Relaxed structures from a DFT study of a Si vacancy near the interface of pseudomorphic Si0.75Ge0.25 on Si(001)

They can include metastable forms and reference structures, such as a clean host or a free molecule. Learned potentials proposed many of the starting structures, and made any amorphous part.

A periodic cell (Ge30Si209, charge -4), relaxed in r2SCAN:
239
Lattice="12.174 0 0 0 12.174 0 0 0 32.9198" pbc="T T T"
Si 7.933 0.6 0.705
Si 11.579 1.86 0.71
Si 3.053 3.035 0.725
Si 6.694 4.289 0.704
Ge 10.361 5.481 0.733
Si 1.846 6.691 0.728
Si 5.486 7.928 0.722
Ge 9.138 9.138 0.733
Ge 0.645 10.314 0.71
Si 4.286 11.567 0.731
Ge 0.036 0.035 2.114
Si 3.683 1.22 2.099
Ge 7.333 2.448 2.102
Si 10.994 3.642 2.128
Si 2.43 4.856 2.08
Si 6.129 6.113 2.075
Si 9.777 7.316 2.147
Si 1.257 8.488 2.135
Si 4.88 9.742 2.109
Si 8.498 10.983 2.114
Si 1.893 0.62 3.494
Si 5.494 1.804 3.483
Si 9.189 3.038 3.499
Si 0.632 4.286 3.487
Ge 4.274 5.503 3.462
Si 7.936 6.716 3.462
Si 11.612 7.901 3.51
Si 3.069 9.147 3.5
Si 6.697 10.355 3.487
Ge 10.336 11.57 3.532
Si 7.331 8.522 4.822
Si 6.115 0.009 4.864
Si 9.751 1.255 4.919
Ge 1.252 2.449 4.899
Ge 4.904 3.635 4.905
Ge 8.563 4.886 4.883
Si 0.045 6.086 4.896
Si 3.647 7.326 4.872
Si 11.018 9.714 4.873
Si 2.502 10.992 4.862
Si 7.915 0.649 6.246
Ge 5.515 7.89 6.241
Ge 9.174 9.083 6.24
Si 4.294 11.641 6.248
Si 11.573 1.837 6.292
Si 3.074 3.067 6.328
Si 6.739 4.266 6.299
Si 10.418 5.474 6.285
Si 1.871 6.689 6.273
Ge 0.675 10.367 6.278
Si 7.337 2.446 7.649
Ge 4.909 9.797 7.629
Ge 8.571 10.988 7.64
Si 0.042 0.047 7.673
Si 3.713 1.262 7.682
Si 11.002 3.656 7.666
Si 2.495 4.894 7.686
Si 6.123 6.064 7.672
Si 9.761 7.251 7.664
Si 1.285 8.498 7.654
Si 1.875 0.65 9.027
Si 9.164 3.035 9.011
Si 0.661 4.274 9.03
Si 7.945 6.656 9.027
Ge 11.608 7.916 9.04
Si 6.737 10.366 9.018
Si 10.414 11.586 9.045
Si 5.531 1.921 9.065
Si 4.331 5.462 9.076
Ge 3.099 9.114 9.1
Ge 6.144 0.038 10.393
Si 9.764 1.22 10.39
Si 1.315 2.48 10.406
Si 8.521 4.822 10.386
Si 0.098 6.079 10.424
Ge 7.315 8.526 10.405
Si 10.978 9.769 10.43
Si 2.41 10.992 10.399
Si 5.014 3.733 10.527
Ge 3.836 7.264 10.578
Ge 10.355 5.535 11.731
Si 7.973 0.627 11.805
Ge 11.625 1.821 11.768
Si 3.121 3.111 11.803
Si 1.886 6.677 11.839
Si 9.159 9.143 11.775
Si 0.627 10.341 11.784
Ge 4.239 11.598 11.782
Si 6.82 4.469 11.974
Si 5.737 7.781 12.054
Si 7.364 2.48 13.108
Si 9.388 7.231 13.113
Si 1.161 8.493 13.142
Si 3.637 1.264 13.165
Ge 10.995 3.693 13.192
Si 2.632 4.932 13.228
Ge 4.862 9.707 13.172
Si 8.505 10.944 13.151
Si 0.01 12.134 13.169
Si 7.013 6.429 13.846
Ge 11.365 7.875 14.442
Si 1.832 0.578 14.515
Ge 5.506 1.871 14.528
Si 0.729 4.292 14.513
Si 2.979 9.082 14.548
Si 10.333 11.539 14.505
Si 9.103 3.086 14.553
Si 4.562 5.598 14.552
Si 6.691 10.349 14.567
Si 8.303 4.982 15.681
Si 7.182 8.331 15.675
Ge 9.703 1.21 15.892
Ge 1.214 2.422 15.907
Si 4.854 3.712 15.925
Ge 12.118 6.065 15.897
Si 3.622 7.274 15.914
Si 10.875 9.72 15.884
Si 2.4 10.926 15.887
Si 6.067 12.167 15.908
Si 10.167 5.455 17.148
Si 8.991 9.038 17.131
Si 5.452 7.936 17.234
Si 0.551 10.332 17.236
Si 7.86 0.587 17.29
Si 11.53 1.824 17.291
Si 3.057 3.051 17.282
Si 6.7 4.254 17.251
Si 1.796 6.701 17.275
Si 4.227 11.552 17.252
Si 3.631 1.206 18.624
Si 7.276 2.433 18.63
Si 10.87 3.676 18.578
Si 2.398 4.869 18.629
Si 6.055 6.09 18.593
Si 9.678 7.284 18.558
Si 1.18 8.525 18.621
Si 4.839 9.733 18.622
Si 8.465 10.88 18.566
Si 12.137 12.154 18.62
Si 11.507 7.9 19.945
Si 10.293 11.523 19.948
Si 1.795 0.597 19.977
Si 5.454 1.817 19.991
Si 9.098 3.031 19.988
Si 0.544 4.263 19.953
Si 4.238 5.481 19.975
Si 7.877 6.691 19.965
Si 3.01 9.133 19.982
Si 6.663 10.337 19.983
Si 9.708 1.189 21.326
Si 1.173 2.435 21.323
Si 4.839 3.652 21.341
Si 8.49 4.868 21.337
Si 12.134 6.087 21.326
Si 3.624 7.303 21.342
Si 7.277 8.511 21.343
Si 10.919 9.72 21.33
Si 2.407 10.953 21.349
Si 6.067 12.165 21.349
Si 7.892 0.601 22.71
Si 11.534 1.809 22.693
Si 3.007 3.041 22.693
Si 6.669 4.257 22.706
Si 10.319 5.473 22.701
Si 1.792 6.692 22.694
Si 5.452 7.908 22.708
Si 9.102 9.123 22.708
Si 0.576 10.337 22.699
Si 4.238 11.56 22.709
Si 3.63 1.219 24.064
Si 7.286 2.432 24.069
Si 10.933 3.642 24.06
Si 2.408 4.868 24.061
Si 6.066 6.083 24.072
Si 9.719 7.298 24.072
Si 1.195 8.516 24.067
Si 4.851 9.736 24.072
Si 8.504 10.951 24.075
Si 12.152 12.166 24.066
Si 1.808 0.606 25.43
Si 5.46 1.823 25.431
Si 9.114 3.039 25.435
Si 0.588 4.255 25.429
Si 4.239 5.473 25.43
Si 7.896 6.69 25.438
Si 11.548 7.909 25.437
Si 3.025 9.127 25.432
Si 6.679 10.344 25.438
Si 10.332 11.563 25.439
Si 6.075 -0.001 26.8
Si 9.73 1.218 26.803
Si 1.207 2.434 26.797
Si 4.859 3.65 26.796
Si 8.511 4.864 26.801
Si 12.162 6.082 26.798
Si 3.64 7.302 26.796
Si 7.297 8.519 26.802
Si 10.948 9.738 26.802
Si 2.426 10.957 26.797
Si 7.904 0.608 28.165
Si 11.561 1.829 28.167
Si 3.038 3.043 28.163
Si 6.685 4.256 28.166
Si 10.339 5.472 28.165
Si 1.819 6.695 28.163
Si 5.471 7.907 28.161
Si 9.125 9.131 28.168
Si 0.605 10.349 28.164
Si 4.252 11.565 28.166
Si 0.006 0.004 29.53
Si 3.653 1.221 29.534
Si 7.3 2.432 29.535
Si 10.958 3.654 29.54
Si 2.438 4.873 29.528
Si 6.081 6.083 29.53
Si 9.736 7.301 29.528
Si 1.222 8.525 29.53
Si 4.873 9.736 29.524
Si 8.523 10.961 29.535
Si 1.833 0.61 30.9
Si 5.479 1.827 30.908
Si 9.129 3.041 30.9
Si 0.62 4.266 30.899
Si 4.26 5.48 30.904
Si 7.908 6.697 30.891
Si 11.569 7.91 30.886
Si 3.057 9.126 30.895
Si 6.697 10.35 30.895
Si 10.357 11.575 30.894
Si 8.508 4.87 32.25
Si 10.967 9.739 32.232
Si 9.756 1.222 32.271
Si 1.232 2.441 32.265
Si 4.869 3.655 32.274
Si 0.033 6.101 32.257
Si 3.662 7.307 32.277
Si 7.289 8.518 32.254
Si 2.486 10.964 32.252
Si 6.1 12.173 32.27

A periodic cell (Ge30Si209, charge -4), relaxed in r2SCAN:
239
Lattice="12.174 0 0 0 12.174 0 0 0 32.9198" pbc="T T T"
Si 7.899 0.593 0.703
Si 11.546 1.847 0.711
Si 3.02 3.027 0.729
Si 6.663 4.281 0.705
Ge 10.324 5.465 0.735
Si 1.81 6.675 0.728
Si 5.454 7.92 0.721
Ge 9.105 9.129 0.729
Ge 0.612 10.301 0.709
Si 4.252 11.561 0.733
Ge 12.16 0.014 2.113
Si 3.632 1.207 2.105
Ge 7.284 2.434 2.104
Si 10.939 3.617 2.134
Si 2.376 4.839 2.086
Si 6.079 6.099 2.074
Si 9.722 7.299 2.142
Si 1.201 8.466 2.132
Si 4.831 9.729 2.107
Si 8.447 10.969 2.108
Si 1.834 0.602 3.497
Si 5.442 1.789 3.487
Si 9.132 3.012 3.513
Si 0.569 4.265 3.491
Ge 4.22 5.487 3.463
Si 7.881 6.699 3.461
Si 11.548 7.88 3.506
Si 3.011 9.122 3.488
Si 6.645 10.34 3.485
Ge 10.277 11.552 3.527
Si 7.259 8.501 4.82
Si 2.432 10.956 4.849
Si 9.679 1.216 4.935
Ge 1.163 2.421 4.908
Ge 4.832 3.614 4.908
Ge 8.493 4.865 4.884
Si 12.134 6.062 4.896
Si 3.577 7.306 4.872
Si 10.929 9.688 4.864
Si 6.056 12.163 4.865
Ge 5.446 7.865 6.242
Ge 9.09 9.055 6.25
Ge 0.582 10.35 6.247
Si 4.229 11.596 6.225
Si 7.848 0.6 6.274
Si 11.481 1.816 6.32
Si 2.989 3.038 6.319
Si 6.669 4.239 6.299
Si 10.332 5.454 6.3
Si 1.785 6.668 6.258
Si 3.619 1.202 7.639
Si 7.27 2.417 7.648
Si 1.164 8.483 7.615
Ge 4.846 9.77 7.635
Si 12.128 0.002 7.673
Si 10.887 3.641 7.698
Si 2.387 4.865 7.665
Si 6.034 6.032 7.671
Si 9.652 7.225 7.684
Ge 8.471 10.922 7.693
Si 1.793 0.614 9.01
Si 5.444 1.831 8.991
Si 0.558 4.258 9.036
Si 4.22 5.423 9.039
Ge 11.506 7.899 9.033
Ge 2.968 9.13 9.023
Si 9.043 3.041 9.077
Si 7.835 6.613 9.064
Si 6.644 10.267 9.106
Si 10.333 11.546 9.064
Ge 6.089 0.008 10.396
Si 9.702 1.199 10.392
Si 1.227 2.442 10.378
Si 4.866 3.609 10.408
Si 12.121 6.062 10.426
Ge 3.616 7.269 10.445
Si 2.341 10.974 10.397
Si 8.321 4.814 10.495
Ge 7.161 8.38 10.549
Si 10.887 9.725 10.458
Si 7.933 0.613 11.805
Ge 11.569 1.799 11.761
Si 3.023 3.075 11.755
Ge 10.23 5.496 11.771
Si 1.761 6.641 11.797
Si 9.059 9.1 11.83
Si 0.568 10.317 11.791
Ge 4.193 11.581 11.781
Si 6.477 4.35 11.969
Si 5.337 7.64 12.063
Si 3.631 1.27 13.146
Si 7.334 2.469 13.101
Si 2.743 4.972 13.127
Si 1.196 8.494 13.141
Ge 11.037 3.696 13.194
Si 9.502 7.261 13.217
Ge 4.833 9.694 13.178
Si 8.503 10.952 13.169
Si 0.007 12.135 13.168
Si 5.152 5.789 13.87
Si 1.845 0.592 14.506
Ge 5.516 1.852 14.532
Si 9.126 3.104 14.523
Si 0.834 4.332 14.451
Ge 11.465 7.91 14.498
Si 10.347 11.554 14.515
Si 7.594 6.6 14.558
Si 2.998 9.098 14.577
Si 6.703 10.333 14.557
Si 5.014 3.897 15.683
Si 3.86 7.214 15.695
Ge 9.747 1.246 15.889
Ge 1.298 2.475 15.875
Si 8.546 4.919 15.907
Ge 0.096 6.081 15.895
Si 7.329 8.509 15.914
Si 10.957 9.769 15.913
Si 2.441 10.959 15.888
Si 6.104 12.156 15.908
Si 3.216 3.165 17.141
Si 6.734 4.271 17.249
Si 2.018 6.723 17.168
Si 5.481 7.954 17.244
Si 7.908 0.608 17.284
Si 11.611 1.861 17.27
Si 10.392 5.477 17.255
Si 9.148 9.143 17.267
Si 0.629 10.369 17.256
Si 4.273 11.575 17.255
Si 3.715 1.295 18.549
Si 0.035 0.025 18.619
Si 7.328 2.454 18.627
Si 10.99 3.669 18.634
Si 2.508 4.899 18.575
Si 6.122 6.115 18.596
Si 9.787 7.312 18.612
Si 1.3 8.518 18.564
Si 4.892 9.759 18.629
Si 8.547 10.964 18.637
Si 1.885 0.66 19.939
Si 11.634 7.921 19.945
Si 5.508 1.841 19.982
Si 9.161 3.052 19.987
Si 0.671 4.285 19.951
Si 4.308 5.5 19.973
Si 7.947 6.71 19.969
Si 3.072 9.154 19.983
Si 6.719 10.362 19.993
Si 10.382 11.584 19.984
Si 6.113 0.016 21.349
Si 1.255 2.459 21.328
Si 4.899 3.67 21.341
Si 8.549 4.884 21.34
Si 0.044 6.1 21.326
Si 3.683 7.32 21.34
Si 7.336 8.529 21.343
Si 11.002 9.743 21.323
Si 2.469 10.995 21.323
Si 9.768 1.229 21.352
Si 7.939 0.621 22.712
Si 11.601 1.844 22.699
Si 3.072 3.059 22.705
Si 6.724 4.272 22.708
Si 10.384 5.491 22.692
Si 1.857 6.71 22.704
Si 5.507 7.923 22.707
Si 9.169 9.14 22.695
Si 0.643 10.374 22.691
Si 4.286 11.58 22.708
Si 0.022 0.014 24.066
Si 3.671 1.229 24.071
Si 7.325 2.444 24.074
Si 10.98 3.665 24.066
Si 2.454 4.881 24.07
Si 6.107 6.094 24.072
Si 9.765 7.312 24.063
Si 1.241 8.54 24.06
Si 4.89 9.748 24.069
Si 8.546 10.961 24.067
Si 1.844 0.619 25.436
Si 5.496 1.833 25.437
Si 9.152 3.053 25.434
Si 0.627 4.272 25.436
Si 4.279 5.485 25.436
Si 7.936 6.702 25.432
Si 11.587 7.927 25.43
Si 3.062 9.14 25.433
Si 6.716 10.354 25.433
Si 10.368 11.577 25.433
Si 6.096 0.001 26.799
Si 9.75 1.223 26.8
Si 1.226 2.442 26.801
Si 4.878 3.655 26.801
Si 8.531 4.871 26.799
Si 0.009 6.095 26.799
Si 3.66 7.309 26.798
Si 7.317 8.524 26.798
Si 10.967 9.746 26.797
Si 2.445 10.963 26.8
Si 7.918 0.612 28.163
Si 11.573 1.833 28.167
Si 3.052 3.049 28.167
Si 6.701 4.261 28.166
Si 10.354 5.48 28.162
Si 1.834 6.702 28.165
Si 5.486 7.913 28.161
Si 9.139 9.137 28.164
Si 0.617 10.353 28.164
Si 4.266 11.57 28.168
Si 0.002 0.002 29.531
Si 3.649 1.219 29.535
Si 7.296 2.43 29.534
Si 10.954 3.654 29.538
Si 2.433 4.872 29.531
Si 6.077 6.082 29.53
Si 9.731 7.301 29.526
Si 1.217 8.524 29.532
Si 4.869 9.734 29.525
Si 8.519 10.959 29.533
Si 1.823 0.608 30.902
Si 5.47 1.826 30.908
Si 9.12 3.039 30.898
Si 0.609 4.261 30.9
Si 4.251 5.478 30.906
Si 7.898 6.696 30.89
Si 11.558 7.905 30.886
Si 3.047 9.124 30.897
Si 6.687 10.349 30.894
Si 10.346 11.573 30.893
Si 8.479 4.861 32.248
Si 10.94 9.73 32.229
Si 9.728 1.214 32.27
Si 1.204 2.432 32.268
Si 4.841 3.647 32.276
Si 0.002 6.088 32.259
Si 3.633 7.298 32.28
Si 7.261 8.51 32.251
Si 2.458 10.955 32.254
Si 6.072 12.166 32.27

A periodic cell (Ge30Si209, charge -3, net moment 1 μB), relaxed in r2SCAN:
239
Lattice="12.174 0 0 0 12.174 0 0 0 32.9198" pbc="T T T"
Si 7.933 0.6 0.706
Si 11.579 1.859 0.711
Si 3.053 3.036 0.725
Si 6.695 4.29 0.704
Ge 10.361 5.481 0.733
Si 1.846 6.691 0.727
Si 5.485 7.928 0.722
Ge 9.138 9.138 0.733
Ge 0.645 10.315 0.71
Si 4.285 11.567 0.731
Ge 0.036 0.035 2.113
Si 3.682 1.221 2.099
Ge 7.333 2.449 2.102
Si 10.994 3.642 2.128
Si 2.43 4.857 2.08
Si 6.129 6.114 2.075
Si 9.777 7.316 2.146
Si 1.257 8.489 2.134
Si 4.88 9.743 2.108
Si 8.5 10.983 2.115
Si 1.892 0.62 3.494
Si 5.493 1.804 3.484
Si 9.189 3.038 3.499
Si 0.633 4.286 3.487
Ge 4.274 5.503 3.462
Si 7.937 6.716 3.462
Si 11.612 7.901 3.509
Si 3.069 9.147 3.499
Si 6.697 10.355 3.487
Ge 10.338 11.569 3.532
Si 7.33 8.522 4.823
Si 6.115 0.009 4.865
Si 9.751 1.255 4.918
Ge 1.252 2.45 4.9
Ge 4.904 3.635 4.905
Ge 8.565 4.887 4.883
Si 0.046 6.087 4.895
Si 3.648 7.327 4.872
Si 11.019 9.714 4.875
Si 2.502 10.992 4.862
Si 7.916 0.649 6.246
Ge 5.515 7.891 6.241
Ge 9.174 9.084 6.24
Si 4.294 11.641 6.247
Si 11.573 1.837 6.292
Si 3.074 3.068 6.328
Si 6.739 4.266 6.297
Si 10.418 5.474 6.284
Si 1.871 6.689 6.272
Ge 0.676 10.367 6.28
Si 7.337 2.446 7.649
Ge 4.909 9.797 7.629
Ge 8.571 10.989 7.64
Si 0.042 0.047 7.672
Si 3.714 1.262 7.683
Si 11.002 3.657 7.666
Si 2.495 4.895 7.686
Si 6.124 6.065 7.671
Si 9.761 7.252 7.663
Si 1.287 8.498 7.655
Si 1.875 0.65 9.027
Si 9.164 3.035 9.011
Si 0.661 4.274 9.031
Si 7.946 6.656 9.026
Ge 11.609 7.916 9.04
Si 6.736 10.367 9.017
Si 10.414 11.587 9.044
Si 5.532 1.92 9.065
Si 4.332 5.462 9.076
Ge 3.101 9.113 9.102
Ge 6.144 0.038 10.393
Si 9.765 1.221 10.39
Si 1.316 2.479 10.406
Si 8.522 4.823 10.386
Si 0.097 6.08 10.425
Ge 7.316 8.527 10.403
Si 10.979 9.769 10.428
Si 2.41 10.992 10.399
Si 5.015 3.733 10.527
Ge 3.837 7.262 10.58
Ge 10.355 5.535 11.732
Si 7.973 0.628 11.804
Ge 11.625 1.821 11.768
Si 3.122 3.111 11.803
Si 1.886 6.676 11.839
Si 9.159 9.144 11.774
Si 0.627 10.341 11.783
Ge 4.239 11.598 11.781
Si 6.82 4.469 11.974
Si 5.74 7.784 12.053
Si 7.364 2.48 13.108
Si 9.386 7.232 13.112
Si 1.16 8.492 13.142
Si 3.637 1.264 13.165
Ge 10.997 3.693 13.192
Si 2.634 4.932 13.228
Ge 4.861 9.709 13.173
Si 8.504 10.945 13.151
Si 0.01 12.134 13.168
Si 7.012 6.43 13.845
Ge 11.363 7.874 14.442
Si 1.832 0.579 14.515
Ge 5.506 1.87 14.528
Si 0.729 4.293 14.514
Si 2.978 9.081 14.547
Si 10.332 11.539 14.505
Si 9.104 3.084 14.552
Si 4.564 5.597 14.553
Si 6.69 10.35 14.567
Si 8.3 4.98 15.68
Si 7.181 8.331 15.674
Ge 9.704 1.209 15.892
Ge 1.214 2.422 15.908
Si 4.854 3.71 15.926
Ge 12.117 6.065 15.897
Si 3.623 7.274 15.914
Si 10.874 9.719 15.884
Si 2.4 10.926 15.887
Si 6.067 12.167 15.908
Si 10.165 5.457 17.146
Si 8.991 9.038 17.132
Si 5.451 7.936 17.235
Si 0.55 10.332 17.235
Si 7.859 0.586 17.29
Si 11.53 1.823 17.291
Si 3.056 3.05 17.283
Si 6.699 4.253 17.252
Si 1.796 6.7 17.274
Si 4.227 11.552 17.252
Si 3.631 1.206 18.625
Si 7.276 2.431 18.631
Si 10.867 3.676 18.575
Si 2.398 4.869 18.63
Si 6.055 6.09 18.594
Si 9.678 7.284 18.559
Si 1.18 8.525 18.62
Si 4.839 9.733 18.623
Si 8.464 10.88 18.567
Si 12.137 12.154 18.62
Si 11.507 7.899 19.945
Si 10.292 11.523 19.948
Si 1.795 0.596 19.978
Si 5.453 1.816 19.991
Si 9.098 3.031 19.988
Si 0.543 4.264 19.951
Si 4.238 5.481 19.975
Si 7.876 6.691 19.965
Si 3.009 9.132 19.982
Si 6.662 10.337 19.983
Si 9.708 1.188 21.326
Si 1.172 2.435 21.321
Si 4.84 3.651 21.341
Si 8.49 4.868 21.338
Si 12.134 6.086 21.326
Si 3.624 7.303 21.341
Si 7.276 8.511 21.343
Si 10.919 9.72 21.33
Si 6.067 12.165 21.35
Si 2.408 10.953 21.35
Si 7.892 0.6 22.71
Si 11.534 1.808 22.693
Si 3.006 3.042 22.692
Si 6.669 4.257 22.706
Si 10.319 5.473 22.701
Si 1.793 6.692 22.695
Si 5.452 7.907 22.708
Si 9.103 9.122 22.708
Si 0.575 10.337 22.699
Si 4.238 11.56 22.71
Si 3.629 1.219 24.063
Si 7.287 2.431 24.07
Si 10.933 3.642 24.06
Si 2.408 4.867 24.062
Si 6.066 6.083 24.072
Si 9.72 7.298 24.072
Si 1.194 8.516 24.067
Si 4.852 9.735 24.073
Si 8.505 10.951 24.076
Si 12.152 12.166 24.067
Si 1.808 0.605 25.431
Si 5.459 1.823 25.43
Si 9.114 3.039 25.435
Si 0.588 4.255 25.429
Si 4.239 5.473 25.43
Si 7.896 6.69 25.437
Si 11.548 7.908 25.437
Si 3.025 9.127 25.432
Si 6.679 10.343 25.439
Si 10.332 11.563 25.439
Si 6.075 0 26.799
Si 9.73 1.217 26.804
Si 1.207 2.434 26.798
Si 4.859 3.65 26.796
Si 8.511 4.864 26.802
Si 12.162 6.082 26.799
Si 3.64 7.302 26.796
Si 7.297 8.519 26.802
Si 10.949 9.738 26.802
Si 2.426 10.957 26.797
Si 7.903 0.608 28.165
Si 11.561 1.829 28.168
Si 3.038 3.042 28.163
Si 6.685 4.256 28.166
Si 10.339 5.473 28.166
Si 1.819 6.695 28.163
Si 5.471 7.907 28.16
Si 9.125 9.131 28.168
Si 0.605 10.348 28.164
Si 4.252 11.565 28.166
Si 0.007 0.003 29.53
Si 3.654 1.221 29.534
Si 7.3 2.433 29.535
Si 10.958 3.654 29.54
Si 2.438 4.873 29.528
Si 6.081 6.084 29.529
Si 9.736 7.302 29.528
Si 1.222 8.525 29.529
Si 4.874 9.736 29.524
Si 8.523 10.961 29.534
Si 1.833 0.61 30.9
Si 5.479 1.827 30.908
Si 9.129 3.041 30.9
Si 0.62 4.266 30.899
Si 4.26 5.48 30.903
Si 7.908 6.697 30.891
Si 11.569 7.91 30.886
Si 3.057 9.126 30.895
Si 6.697 10.35 30.895
Si 10.357 11.575 30.894
Si 10.967 9.74 32.233
Si 9.755 1.222 32.272
Si 1.232 2.441 32.266
Si 4.869 3.656 32.274
Si 8.508 4.87 32.251
Si 0.033 6.102 32.258
Si 3.662 7.307 32.276
Si 7.289 8.518 32.254
Si 2.485 10.963 32.252
Si 6.101 12.173 32.27

A periodic cell (Ge30Si209, charge -3, net moment 1 μB), relaxed in r2SCAN:
239
Lattice="12.174 0 0 0 12.174 0 0 0 32.9198" pbc="T T T"
Si 7.899 0.593 0.704
Si 11.546 1.846 0.712
Si 3.021 3.026 0.73
Si 6.664 4.28 0.705
Ge 10.326 5.464 0.735
Si 1.811 6.675 0.727
Si 5.455 7.919 0.721
Ge 9.107 9.128 0.729
Ge 0.613 10.301 0.709
Si 4.252 11.56 0.733
Ge 12.162 0.013 2.113
Si 3.633 1.206 2.105
Ge 7.285 2.434 2.105
Si 10.94 3.617 2.134
Si 2.378 4.839 2.087
Si 6.08 6.099 2.075
Si 9.725 7.298 2.141
Si 1.203 8.466 2.131
Si 4.833 9.728 2.106
Si 8.449 10.968 2.107
Si 1.835 0.601 3.498
Si 5.443 1.788 3.488
Si 9.132 3.011 3.513
Si 0.57 4.263 3.492
Ge 4.222 5.486 3.464
Si 7.884 6.698 3.461
Si 11.55 7.879 3.506
Si 3.014 9.121 3.487
Si 6.646 10.34 3.484
Ge 10.279 11.551 3.526
Si 7.261 8.501 4.82
Si 2.434 10.955 4.849
Si 9.68 1.215 4.934
Ge 1.165 2.42 4.909
Ge 4.834 3.613 4.908
Ge 8.495 4.864 4.884
Si 12.137 6.062 4.896
Si 3.58 7.305 4.872
Si 10.931 9.688 4.864
Si 6.059 12.162 4.866
Ge 5.448 7.864 6.241
Ge 9.091 9.055 6.249
Ge 0.584 10.349 6.247
Si 4.231 11.595 6.224
Si 7.85 0.599 6.275
Si 11.482 1.815 6.32
Si 2.991 3.037 6.319
Si 6.671 4.238 6.298
Si 10.334 5.453 6.3
Si 1.787 6.667 6.258
Si 3.621 1.201 7.64
Si 7.272 2.417 7.648
Si 1.167 8.483 7.616
Ge 4.847 9.769 7.634
Si 12.13 0.001 7.673
Si 10.889 3.64 7.698
Si 2.389 4.865 7.666
Si 6.036 6.032 7.671
Si 9.655 7.225 7.683
Ge 8.473 10.921 7.692
Si 1.794 0.613 9.01
Si 5.445 1.829 8.992
Si 0.559 4.258 9.037
Si 4.222 5.423 9.039
Ge 11.508 7.898 9.033
Ge 2.97 9.129 9.024
Si 9.044 3.04 9.078
Si 7.837 6.612 9.063
Si 6.645 10.266 9.106
Si 10.334 11.545 9.063
Ge 6.09 0.007 10.396
Si 9.703 1.199 10.392
Si 1.228 2.441 10.378
Si 4.868 3.608 10.408
Si 12.123 6.062 10.427
Ge 3.617 7.269 10.445
Si 2.342 10.973 10.397
Si 8.323 4.814 10.495
Ge 7.163 8.38 10.549
Si 10.889 9.725 10.458
Si 7.933 0.612 11.805
Ge 11.57 1.799 11.76
Si 3.025 3.074 11.755
Ge 10.231 5.496 11.771
Si 1.763 6.641 11.797
Si 9.06 9.1 11.83
Si 0.569 10.317 11.791
Ge 4.194 11.58 11.781
Si 6.478 4.349 11.969
Si 5.338 7.64 12.063
Si 3.631 1.27 13.147
Si 7.334 2.469 13.101
Si 2.744 4.971 13.128
Si 1.195 8.494 13.142
Ge 11.038 3.696 13.193
Si 9.501 7.26 13.217
Ge 4.833 9.694 13.178
Si 8.503 10.952 13.169
Si 0.007 12.136 13.168
Si 5.152 5.789 13.869
Si 1.844 0.593 14.506
Ge 5.516 1.853 14.532
Si 9.127 3.104 14.523
Si 0.834 4.332 14.452
Ge 11.464 7.91 14.499
Si 10.347 11.554 14.515
Si 7.592 6.601 14.559
Si 2.997 9.099 14.578
Si 6.702 10.334 14.557
Si 5.013 3.898 15.681
Si 3.859 7.215 15.694
Ge 9.747 1.246 15.889
Ge 1.297 2.476 15.875
Si 8.545 4.918 15.906
Ge 0.095 6.082 15.895
Si 7.328 8.509 15.914
Si 10.956 9.769 15.913
Si 2.44 10.961 15.889
Si 6.103 12.156 15.908
Si 3.214 3.166 17.141
Si 6.732 4.271 17.249
Si 2.017 6.722 17.167
Si 5.479 7.955 17.245
Si 7.907 0.609 17.284
Si 11.61 1.861 17.27
Si 10.39 5.477 17.255
Si 9.147 9.144 17.267
Si 0.628 10.37 17.256
Si 4.272 11.576 17.255
Si 3.713 1.296 18.549
Si 0.032 0.026 18.619
Si 7.326 2.454 18.626
Si 10.988 3.669 18.633
Si 2.506 4.9 18.576
Si 6.12 6.116 18.596
Si 9.785 7.313 18.612
Si 1.299 8.518 18.563
Si 4.89 9.76 18.629
Si 8.545 10.965 18.637
Si 1.883 0.661 19.938
Si 11.632 7.921 19.944
Si 5.506 1.842 19.982
Si 9.158 3.053 19.986
Si 0.669 4.286 19.951
Si 4.306 5.501 19.973
Si 7.945 6.711 19.969
Si 3.07 9.155 19.983
Si 6.716 10.363 19.992
Si 10.38 11.585 19.984
Si 6.111 0.016 21.35
Si 1.254 2.459 21.327
Si 4.897 3.671 21.342
Si 8.547 4.885 21.34
Si 0.042 6.101 21.326
Si 3.68 7.321 21.34
Si 7.333 8.53 21.343
Si 11.001 9.744 21.322
Si 2.467 10.996 21.322
Si 9.766 1.23 21.352
Si 7.937 0.621 22.712
Si 11.599 1.845 22.699
Si 3.07 3.06 22.705
Si 6.722 4.272 22.708
Si 10.382 5.492 22.692
Si 1.855 6.711 22.704
Si 5.505 7.924 22.707
Si 9.167 9.14 22.694
Si 0.64 10.375 22.691
Si 4.283 11.581 22.708
Si 0.02 0.015 24.067
Si 3.669 1.23 24.071
Si 7.324 2.445 24.075
Si 10.979 3.666 24.065
Si 2.452 4.881 24.071
Si 6.105 6.095 24.072
Si 9.764 7.312 24.063
Si 1.239 8.541 24.06
Si 4.888 9.749 24.069
Si 8.545 10.962 24.067
Si 1.842 0.62 25.436
Si 5.494 1.834 25.436
Si 9.15 3.053 25.434
Si 0.625 4.272 25.436
Si 4.277 5.485 25.436
Si 7.935 6.702 25.431
Si 11.585 7.927 25.429
Si 3.06 9.141 25.433
Si 6.714 10.354 25.432
Si 10.366 11.577 25.434
Si 6.095 0.002 26.799
Si 9.748 1.224 26.802
Si 1.225 2.443 26.802
Si 4.877 3.655 26.801
Si 8.53 4.872 26.799
Si 0.008 6.096 26.799
Si 3.659 7.31 26.797
Si 7.316 8.524 26.797
Si 10.966 9.746 26.798
Si 2.444 10.964 26.799
Si 7.917 0.612 28.164
Si 11.572 1.833 28.168
Si 3.051 3.048 28.167
Si 6.7 4.261 28.166
Si 10.353 5.48 28.163
Si 1.833 6.702 28.165
Si 5.486 7.913 28.16
Si 9.137 9.136 28.165
Si 0.617 10.353 28.164
Si 4.266 11.569 28.167
Si 0.002 0.002 29.53
Si 3.65 1.22 29.535
Si 7.296 2.431 29.534
Si 10.954 3.654 29.538
Si 2.433 4.872 29.531
Si 6.077 6.083 29.529
Si 9.732 7.301 29.526
Si 1.218 8.524 29.532
Si 4.87 9.734 29.524
Si 8.519 10.96 29.532
Si 1.823 0.607 30.902
Si 5.469 1.826 30.908
Si 9.12 3.039 30.898
Si 0.61 4.261 30.899
Si 4.251 5.478 30.905
Si 7.899 6.695 30.889
Si 11.558 7.905 30.886
Si 3.048 9.123 30.897
Si 6.687 10.349 30.894
Si 10.347 11.572 30.893
Si 8.481 4.861 32.249
Si 10.941 9.73 32.231
Si 9.729 1.214 32.27
Si 1.205 2.431 32.269
Si 4.842 3.648 32.276
Si 0.003 6.088 32.259
Si 3.634 7.298 32.279
Si 7.263 8.51 32.252
Si 2.459 10.955 32.253
Si 6.072 12.166 32.27
